Relaxed surfaces of Ca4As2S (I-42d)

Miller indices refer to the conventional cell with roughly a = 8.8 Å, c = 8.9 Å. A slab's termination, or an adsorbate's site, needn't be the most stable one. Unless it was free, the lattice is the bulk crystal's, which may come from another functional.

A (100) slab (8 As, 16 Ca and 4 S atoms), relaxed in r2SCAN:
28
Lattice="8.8036 0 0 0 8.8771 0 0 0 23.8236" pbc="T T F"
S 3.999 2.38 7.682
Ca 1.499 3.156 8.207
Ca 3.391 8.569 8.17
As 2.139 5.942 8.686
Ca 4.826 4.936 8.904
Ca 8.23 6.115 9.374
As 5.835 7.776 9.5
As 7.64 3.363 9.627
Ca 5.072 1.786 10.131
Ca 8.153 0.649 10.499
As 2.185 1.137 10.733
Ca 2.667 7.217 11.31
Ca 1.603 3.941 11.457
S 4.382 4.5 11.736
S 8.784 6.597 12.088
Ca 6.005 7.155 12.367
Ca 7.068 3.879 12.514
As 6.587 1.083 13.091
Ca 3.751 1.57 13.325
Ca 0.67 0.433 13.693
As 3.239 7.733 14.197
As 1.433 3.32 14.324
Ca 3.828 4.981 14.449
Ca 0.424 6.16 14.92
As 6.541 5.155 15.138
Ca 5.901 7.94 15.617
Ca 7.793 2.527 15.654
S 8.401 8.717 16.142

A (100) slab with CO added as an adsorbate (8 As, 1 C, 16 Ca, 1 O and 4 S atoms), relaxed in r2SCAN with the first 15 atoms held:
30
Lattice="8.8036 0 0 0 8.8771 0 0 0 23.8236" pbc="T T F"
S 3.999 2.38 6.432
Ca 3.391 8.569 6.92
Ca 1.499 3.156 6.957
As 2.139 5.942 7.436
Ca 4.826 4.936 7.654
Ca 8.23 6.115 8.124
As 5.835 7.776 8.25
As 7.64 3.363 8.377
Ca 5.072 1.786 8.881
Ca 8.153 0.649 9.249
As 2.185 1.137 9.483
Ca 2.667 7.217 10.06
Ca 1.603 3.941 10.207
S 4.382 4.5 10.486
S 8.784 6.597 10.838
Ca 5.982 7.17 11.09
Ca 7.118 3.85 11.281
As 6.604 1.065 11.787
Ca 3.793 1.672 12.201
Ca 0.683 0.44 12.384
As 3.256 7.75 12.937
As 1.326 3.359 13.02
Ca 3.799 4.962 13.181
Ca 0.434 6.16 13.656
As 6.509 5.102 14.022
C 5.155 3.16 14.232
Ca 5.851 8.102 14.341
Ca 7.871 2.443 14.531
S 8.433 8.615 14.832
O 5.565 2.348 15.031

A (100) slab with CO added as an adsorbate (8 As, 1 C, 16 Ca, 1 O and 4 S atoms), relaxed in r2SCAN with the first 15 atoms held:
30
Lattice="8.8036 0 0 0 8.8771 0 0 0 23.8236" pbc="T T F"
S 3.999 2.38 6.432
Ca 3.391 8.569 6.92
Ca 1.499 3.156 6.957
As 2.139 5.942 7.436
Ca 4.826 4.936 7.654
Ca 8.23 6.115 8.124
As 5.835 7.776 8.25
As 7.64 3.363 8.377
Ca 5.072 1.786 8.881
Ca 8.153 0.649 9.249
As 2.185 1.137 9.483
Ca 2.667 7.217 10.06
Ca 1.603 3.941 10.207
S 4.382 4.5 10.486
S 8.784 6.597 10.838
Ca 6.009 7.158 11.131
Ca 7.068 3.879 11.27
As 6.582 1.085 11.84
Ca 3.751 1.578 12.065
Ca 0.663 0.432 12.429
As 3.232 7.732 12.951
As 1.436 3.315 13.074
Ca 3.831 4.978 13.203
Ca 0.415 6.155 13.674
As 6.538 5.145 13.897
Ca 7.794 2.516 14.413
Ca 5.905 7.961 14.402
S 8.435 8.705 14.878
C 4.012 0.323 15.783
O 3.126 0.789 16.307

A (100) slab with H added as an adsorbate (8 As, 16 Ca, 1 H and 4 S atoms, net moment 0.6 μB), relaxed in r2SCAN with the first 15 atoms held:
29
Lattice="8.8036 0 0 0 8.8771 0 0 0 23.8236" pbc="T T F"
S 3.999 2.38 6.432
Ca 3.391 8.569 6.92
Ca 1.499 3.156 6.957
As 2.139 5.942 7.436
Ca 4.826 4.936 7.654
Ca 8.23 6.115 8.124
As 5.835 7.776 8.25
As 7.64 3.363 8.377
Ca 5.072 1.786 8.881
Ca 8.153 0.649 9.249
As 2.185 1.137 9.483
Ca 2.667 7.217 10.06
Ca 1.603 3.941 10.207
S 4.382 4.5 10.486
S 8.784 6.597 10.838
Ca 6.006 7.17 11.171
Ca 7.101 3.927 11.252
As 6.623 1.109 11.669
Ca 0.685 0.517 12.417
Ca 3.966 1.605 12.567
As 3.222 7.728 12.921
As 1.272 3.367 13.065
Ca 3.747 4.988 13.182
Ca 0.35 6.209 13.669
As 6.456 5.222 13.835
Ca 7.359 2.385 14.391
Ca 5.791 8.078 14.518
H 5.252 1.438 14.593
S 8.391 8.676 14.801

A (100) slab with H added as an adsorbate (8 As, 16 Ca, 1 H and 4 S atoms, net moment 0.5 μB), relaxed in r2SCAN with the first 15 atoms held:
29
Lattice="8.8036 0 0 0 8.8771 0 0 0 23.8236" pbc="T T F"
S 3.999 2.38 6.432
Ca 3.391 8.569 6.92
Ca 1.499 3.156 6.957
As 2.139 5.942 7.436
Ca 4.826 4.936 7.654
Ca 8.23 6.115 8.124
As 5.835 7.776 8.25
As 7.64 3.363 8.377
Ca 5.072 1.786 8.881
Ca 8.153 0.649 9.249
As 2.185 1.137 9.483
Ca 2.667 7.217 10.06
Ca 1.603 3.941 10.207
S 4.382 4.5 10.486
S 8.784 6.597 10.838
Ca 5.997 7.117 11.141
Ca 7.107 3.911 11.208
As 6.549 1.072 11.697
Ca 3.785 1.538 12.251
Ca 0.558 0.569 12.499
As 1.109 3.426 13.03
As 3.188 7.621 12.982
Ca 3.83 4.719 13.341
As 6.526 5.407 13.735
Ca 0.434 6.299 13.664
H 4.73 2.532 14.1
Ca 7.21 2.573 14.334
Ca 5.789 8.109 14.37
S 8.26 0 14.908

A (100) slab with H added as an adsorbate (8 As, 16 Ca, 1 H and 4 S atoms, net moment 1 μB), relaxed in r2SCAN with the first 15 atoms held:
29
Lattice="8.8036 0 0 0 8.8771 0 0 0 23.8236" pbc="T T F"
S 3.999 2.38 6.432
Ca 3.391 8.569 6.92
Ca 1.499 3.156 6.957
As 2.139 5.942 7.436
Ca 4.826 4.936 7.654
Ca 8.23 6.115 8.124
As 5.835 7.776 8.25
As 7.64 3.363 8.377
Ca 5.072 1.786 8.881
Ca 8.153 0.649 9.249
As 2.185 1.137 9.483
Ca 2.667 7.217 10.06
Ca 1.603 3.941 10.207
S 4.382 4.5 10.486
S 8.784 6.597 10.838
Ca 5.988 7.209 11.12
Ca 7.08 3.873 11.198
As 6.608 1.112 11.767
Ca 3.793 1.601 12.19
Ca 0.679 0.544 12.391
As 3.273 7.705 12.926
As 1.334 3.413 13.055
Ca 3.853 4.928 13.193
Ca 0.602 6.326 13.698
As 6.669 5.366 13.788
Ca 5.889 8.312 14.328
Ca 7.7 2.519 14.447
S 8.487 8.764 14.834
H 5.639 5.466 14.919

A (100) slab with H added as an adsorbate (8 As, 16 Ca, 1 H and 4 S atoms, net moment 1 μB), relaxed in r2SCAN with the first 15 atoms held:
29
Lattice="8.8036 0 0 0 8.8771 0 0 0 23.8236" pbc="T T F"
S 3.999 2.38 6.432
Ca 3.391 8.569 6.92
Ca 1.499 3.156 6.957
As 2.139 5.942 7.436
Ca 4.826 4.936 7.654
Ca 8.23 6.115 8.124
As 5.835 7.776 8.25
As 7.64 3.363 8.377
Ca 5.072 1.786 8.881
Ca 8.153 0.649 9.249
As 2.185 1.137 9.483
Ca 2.667 7.217 10.06
Ca 1.603 3.941 10.207
S 4.382 4.5 10.486
S 8.784 6.597 10.838
Ca 7.079 3.931 11.23
Ca 6.016 7.181 11.183
As 6.639 1.087 11.884
Ca 3.807 1.603 12.223
Ca 0.708 0.575 12.365
As 3.135 7.728 12.972
As 1.325 3.359 13.071
Ca 3.829 4.952 13.256
Ca 0.459 6.146 13.526
As 6.53 5.429 13.805
Ca 7.47 2.725 14.384
Ca 5.65 8.139 14.456
S 8.367 8.852 14.882
H 0.345 8.769 15.974

A (100) slab with H added as an adsorbate (8 As, 16 Ca, 1 H and 4 S atoms, net moment 1 μB), relaxed in r2SCAN with the first 15 atoms held:
29
Lattice="8.8036 0 0 0 8.8771 0 0 0 23.8236" pbc="T T F"
S 3.999 2.38 6.432
Ca 3.391 8.569 6.92
Ca 1.499 3.156 6.957
As 2.139 5.942 7.436
Ca 4.826 4.936 7.654
Ca 8.23 6.115 8.124
As 5.835 7.776 8.25
As 7.64 3.363 8.377
Ca 5.072 1.786 8.881
Ca 8.153 0.649 9.249
As 2.185 1.137 9.483
Ca 2.667 7.217 10.06
Ca 1.603 3.941 10.207
S 4.382 4.5 10.486
S 8.784 6.597 10.838
Ca 6.061 7.167 11.148
Ca 7.102 3.927 11.269
As 6.564 1.113 11.755
Ca 3.811 1.758 12.219
Ca 0.584 0.648 12.445
As 3.124 7.827 12.904
As 1.288 3.449 13.061
Ca 3.783 4.98 13.249
Ca 0.318 6.269 13.648
As 6.457 5.402 13.803
H 3.331 7.475 14.377
Ca 5.956 8.25 14.388
Ca 7.527 2.645 14.471
S 8.484 8.83 14.871

A (100) slab (8 As, 16 Ca and 4 S atoms), relaxed in HSE06+D4 with the first 15 atoms held:
28
Lattice="8.8036 0 0 0 8.8771 0 0 0 23.8236" pbc="T T F"
S 3.999 2.38 6.432
Ca 3.391 8.569 6.92
Ca 1.499 3.156 6.957
As 2.139 5.942 7.436
Ca 4.826 4.936 7.654
Ca 8.23 6.115 8.124
As 5.835 7.776 8.25
As 7.64 3.363 8.377
Ca 5.072 1.786 8.881
Ca 8.153 0.649 9.249
As 2.185 1.137 9.483
Ca 2.667 7.217 10.06
Ca 1.603 3.941 10.207
S 4.382 4.5 10.486
S 8.784 6.597 10.838
Ca 6.001 7.146 11.101
Ca 7.065 3.878 11.242
As 6.58 1.082 11.821
Ca 3.753 1.576 12.066
Ca 0.673 0.43 12.408
As 3.242 7.734 12.932
As 1.437 3.317 13.06
Ca 3.832 4.979 13.185
Ca 0.433 6.171 13.681
As 6.546 5.157 13.858
Ca 5.898 7.946 14.328
Ca 7.784 2.517 14.363
S 8.396 8.719 14.852

A (100) slab with H added as an adsorbate (8 As, 16 Ca, 1 H and 4 S atoms, net moment 1 μB), relaxed in HSE06+D4 with the first 15 atoms held:
29
Lattice="8.8036 0 0 0 8.8771 0 0 0 23.8236" pbc="T T F"
S 3.999 2.38 6.432
Ca 3.391 8.569 6.92
Ca 1.499 3.156 6.957
As 2.139 5.942 7.436
Ca 4.826 4.936 7.654
Ca 8.23 6.115 8.124
As 5.835 7.776 8.25
As 7.64 3.363 8.377
Ca 5.072 1.786 8.881
Ca 8.153 0.649 9.249
As 2.185 1.137 9.483
Ca 2.667 7.217 10.06
Ca 1.603 3.941 10.207
S 4.382 4.5 10.486
S 8.784 6.597 10.838
Ca 7.143 3.911 11.24
Ca 6.029 7.195 11.169
As 6.627 1.109 11.679
Ca 0.662 0.55 12.385
Ca 3.943 1.532 12.416
As 3.247 7.67 12.936
As 1.181 3.422 13.062
Ca 3.755 4.927 13.17
Ca 0.417 6.301 13.643
As 6.501 5.254 13.814
Ca 7.35 2.384 14.381
Ca 5.827 8.161 14.457
H 5.232 1.492 14.561
S 8.416 8.717 14.788

A (100) slab with H added as an adsorbate (8 As, 16 Ca, 1 H and 4 S atoms), relaxed in HSE06+D4 with the first 15 atoms held:
29
Lattice="8.8036 0 0 0 8.8771 0 0 0 23.8236" pbc="T T F"
S 3.999 2.38 6.432
Ca 3.391 8.569 6.92
Ca 1.499 3.156 6.957
As 2.139 5.942 7.436
Ca 4.826 4.936 7.654
Ca 8.23 6.115 8.124
As 5.835 7.776 8.25
As 7.64 3.363 8.377
Ca 5.072 1.786 8.881
Ca 8.153 0.649 9.249
As 2.185 1.137 9.483
Ca 2.667 7.217 10.06
Ca 1.603 3.941 10.207
S 4.382 4.5 10.486
S 8.784 6.597 10.838
Ca 6.017 7.176 11.182
Ca 7.131 3.932 11.262
As 6.612 1.117 11.656
Ca 0.673 0.535 12.396
Ca 3.946 1.613 12.496
As 3.216 7.735 12.908
As 1.244 3.388 13.045
Ca 3.746 4.987 13.165
Ca 0.354 6.242 13.644
As 6.455 5.251 13.812
Ca 7.336 2.399 14.372
Ca 5.785 8.117 14.475
H 5.231 1.471 14.556
S 8.379 8.702 14.768

A (100) slab (12 As, 24 Ca and 6 S atoms), relaxed in r2SCAN with the first 16 atoms held:
42
Lattice="8.8036 0 0 0 8.8771 0 0 0 28.2254" pbc="T T F"
Ca 7.177 3.904 11.912
Ca 6.029 7.192 11.912
As 6.603 1.11 12.465
Ca 0.611 0.535 12.928
Ca 3.791 1.685 12.928
As 1.164 3.329 13.502
As 3.237 7.767 13.502
Ca 3.791 4.973 14.076
Ca 0.611 6.123 14.076
As 6.603 5.548 14.538
Ca 7.177 2.754 15.092
Ca 6.029 8.343 15.092
S 0 0 15.703
S 4.402 2.219 15.703
Ca 1.627 2.754 16.314
Ca 2.775 8.343 16.314
Ca 3.343 8.242 7.717
As 2.292 5.715 8.175
Ca 8.343 6.002 8.64
Ca 4.993 5.06 8.709
As 5.964 7.811 8.846
As 7.432 3.349 9.053
Ca 8.294 0.634 9.647
Ca 5.195 1.623 9.879
As 2.371 0.949 10.019
Ca 1.661 3.686 10.333
Ca 2.62 7.037 10.812
S 4.36 4.43 11.356
S 8.738 6.728 11.383
As 2.2 5.549 16.732
Ca 4.947 4.979 17.226
Ca 8.256 6.119 17.226
As 7.501 3.342 18.119
As 5.702 7.758 18.117
Ca 8.313 0.412 18.564
Ca 4.89 1.808 18.563
As 2.2 1.111 18.81
Ca 1.457 3.94 19.441
Ca 2.942 7.159 19.442
S 4.107 4.557 19.963
S 0.29 6.544 19.963
Ca 6.601 5.549 20.084

A (100) slab (12 As, 24 Ca and 6 S atoms), relaxed in r2SCAN:
42
Lattice="8.8036 0 0 0 8.8771 0 0 0 28.2254" pbc="T T F"
S 4.022 2.373 7.724
Ca 1.5 3.139 8.171
Ca 3.411 8.569 8.164
As 2.156 5.912 8.697
Ca 4.844 4.908 8.964
Ca 8.223 6.126 9.344
As 7.616 3.382 9.596
As 5.794 7.755 9.57
Ca 5.028 1.771 10.232
Ca 8.123 0.656 10.421
As 2.149 1.145 10.705
Ca 2.702 7.262 11.271
Ca 1.674 3.962 11.358
S 4.41 4.46 11.886
S 8.79 6.662 12.022
Ca 7.174 3.926 12.49
Ca 5.99 7.198 12.486
As 6.597 1.127 13.056
Ca 0.618 0.53 13.531
Ca 3.799 1.686 13.54
As 1.177 3.329 14.113
As 3.255 7.767 14.113
Ca 3.799 4.972 14.686
Ca 0.618 6.128 14.694
As 6.597 5.53 15.169
Ca 7.174 2.732 15.735
Ca 5.99 8.337 15.739
S 8.79 8.873 16.203
S 4.41 2.198 16.339
Ca 1.674 2.696 16.868
Ca 2.702 8.272 16.954
As 2.149 5.513 17.52
Ca 8.123 6.002 17.805
Ca 5.028 4.886 17.993
As 7.616 3.276 18.629
As 5.794 7.78 18.656
Ca 8.223 0.532 18.881
Ca 4.844 1.75 19.261
As 2.156 0.746 19.528
Ca 1.5 3.519 20.054
Ca 3.411 6.966 20.061
S 4.022 4.285 20.501

A (100) slab (12 As, 24 Ca and 6 S atoms), relaxed in r2SCAN with the first 17 atoms held:
42
Lattice="8.8036 0 0 0 8.8771 0 0 0 27.7628" pbc="T T F"
As 6.603 1.11 11.449
Ca 0.611 0.535 11.912
Ca 3.791 1.685 11.912
As 1.164 3.329 12.486
As 3.237 7.767 12.486
Ca 3.791 4.973 13.059
Ca 0.611 6.123 13.059
As 6.603 5.548 13.522
Ca 7.177 2.754 14.076
Ca 6.029 8.343 14.076
S 0 0 14.687
S 4.402 2.219 14.687
Ca 1.627 2.754 15.297
Ca 2.775 8.343 15.297
As 2.201 5.548 15.851
Ca 5.013 4.973 16.314
Ca 8.193 6.123 16.314
Ca 4.974 5.072 7.652
Ca 8.232 6.024 7.652
As 7.278 3.397 7.927
As 5.928 7.7 7.927
Ca 8.214 0.767 8.631
Ca 4.992 1.452 8.631
As 2.201 1.11 9.188
Ca 1.61 3.807 9.73
Ca 2.792 7.289 9.73
S 4.262 4.653 10.226
S 0.139 6.444 10.226
Ca 7.128 3.913 10.876
Ca 6.077 7.184 10.876
As 7.569 3.34 16.828
As 5.636 7.756 16.828
Ca 8.231 0.654 17.582
Ca 4.974 1.565 17.582
As 2.201 1.11 17.779
Ca 1.716 3.891 18.512
Ca 2.686 7.206 18.512
S 4.371 5.02 19.197
S 0.031 6.077 19.197
Ca 6.885 3.834 19.576
Ca 6.32 7.262 19.576
As 6.603 1.11 20.026

A (112) slab (12 As, 24 Ca and 6 S atoms), relaxed in r2SCAN with the first 18 atoms held:
42
Lattice="7.6454 0 0 0 12.4502 0 0 0 25.493" pbc="T T F"
Ca 5.997 1.582 10.755
Ca 2.175 7.755 10.755
Ca 0.851 3.831 11.124
Ca 4.673 5.506 11.124
Ca 3.345 10.92 11.589
Ca 7.167 10.868 11.589
As 1.208 0.733 12.085
As 5.031 8.605 12.085
As 6.225 3.845 12.936
As 2.402 5.492 12.936
Ca 3.427 2.394 12.961
Ca 7.25 6.944 12.961
S 4.984 0 13.414
S 1.161 9.338 13.414
Ca 7.243 1.53 14.369
Ca 3.42 7.807 14.369
Ca 5.919 10.056 14.738
Ca 2.096 11.732 14.738
Ca 3.261 9.625 7.754
Ca 7.084 12.163 7.754
As 0.162 2.467 8.229
Ca 5.845 4.549 8.186
Ca 2.022 4.788 8.186
As 3.984 6.871 8.229
As 1.005 10.197 9.18
As 4.828 11.591 9.18
Ca 2.339 0.867 9.366
Ca 6.162 8.47 9.366
S 3.817 3.228 9.701
S 7.64 6.11 9.701
Ca 4.594 4.597 15.552
Ca 0.771 4.741 15.552
As 2.579 2.256 15.699
As 6.402 7.082 15.699
As 3.616 10.186 16.523
As 7.438 11.602 16.523
Ca 4.834 0.519 16.598
Ca 1.011 8.819 16.598
S 6.434 2.92 16.798
S 2.612 6.418 16.798
Ca 0.81 1.437 17.664
Ca 4.633 7.901 17.664

A (001) slab (12 As, 24 Ca and 6 S atoms), relaxed in r2SCAN with the first 16 atoms held:
42
Lattice="8.8036 0 0 0 8.8036 0 0 0 28.3357" pbc="T T F"
Ca 6.029 3.791 11.949
Ca 2.775 5.013 11.949
S 0 4.402 12.483
Ca 0.611 1.627 13.018
Ca 8.193 7.177 13.018
As 6.603 1.164 13.593
As 2.201 7.639 13.593
Ca 3.791 1.627 14.168
Ca 5.013 7.177 14.168
S 4.402 4.402 14.702
Ca 7.177 3.791 15.237
Ca 1.627 5.013 15.237
As 1.164 2.201 15.812
As 7.639 6.603 15.812
Ca 7.177 0.611 16.387
Ca 1.627 8.193 16.387
Ca 7.198 1.128 7.743
S 4.784 0.145 8.218
Ca 4.817 6.207 8.622
Ca 3.95 2.802 8.691
As 6.719 3.7 8.807
As 2.149 5.339 9.028
Ca 8.242 6.13 9.723
S 8.673 0.19 9.885
Ca 0.601 3.014 9.978
Ca 2.611 8.214 10.614
Ca 5.93 0.526 10.9
As 3.23 2.16 11.325
As 5.579 6.566 11.328
S 4.401 0 16.467
Ca 3.822 2.64 17.396
Ca 4.984 6.166 17.397
As 6.589 3.368 18.138
As 2.217 5.438 18.137
Ca 0.733 2.653 18.73
Ca 8.073 6.153 18.729
S 0.001 0.001 18.778
Ca 6.064 0.864 19.82
Ca 2.742 7.943 19.818
As 3.263 1.865 20.132
As 5.543 6.943 20.132
Ca 4.403 4.404 20.24

A (211) slab (12 As, 24 Ca and 6 S atoms), relaxed in r2SCAN with the first 16 atoms held:
42
Lattice="7.6454 0 0 0.085 12.502 0 0 0 25.7688" pbc="T T F"
Ca 1.556 4.614 11.061
Ca 5.386 6.265 11.109
Ca 6.793 11.647 11.548
Ca 2.97 11.673 11.593
S 1.246 1.515 12.012
As 5.159 9.284 11.985
Ca 6.632 3.105 12.863
As 3.775 4.682 12.937
S 7.645 6.199 12.911
Ca 2.887 7.705 12.875
As 5.021 0.728 13.309
As 1.336 10.104 13.414
Ca 2.802 2.314 14.313
Ca 6.71 8.539 14.328
Ca 4.133 10.848 14.66
Ca 0.317 12.499 14.708
Ca 3.125 0.376 7.781
Ca 0.461 5.458 8.139
Ca 4.297 5.205 8.203
As 2.346 3.089 8.254
S 6.124 7.391 8.424
Ca 4.113 9.278 9.239
As 1.456 11.153 9.153
Ca 0.117 1.434 9.266
S 5.208 12.458 9.456
As 2.512 6.921 9.704
As 6.392 3.877 9.881
Ca 0.298 8.694 10.179
Ca 4.098 2.304 10.663
Ca 5.403 5.506 15.109
Ca 1.743 5.469 15.471
S 3.697 7.919 15.628
As 7.638 2.955 15.776
Ca 5.23 1.173 16.391
Ca 1.376 9.581 16.435
S 2.665 12.367 16.408
As 6.432 10.956 16.628
As 7.448 6.983 16.983
As 3.891 3.784 17.117
Ca 5.351 8.637 17.637
Ca 1.831 2.014 17.689
Ca 6.517 4.504 17.952
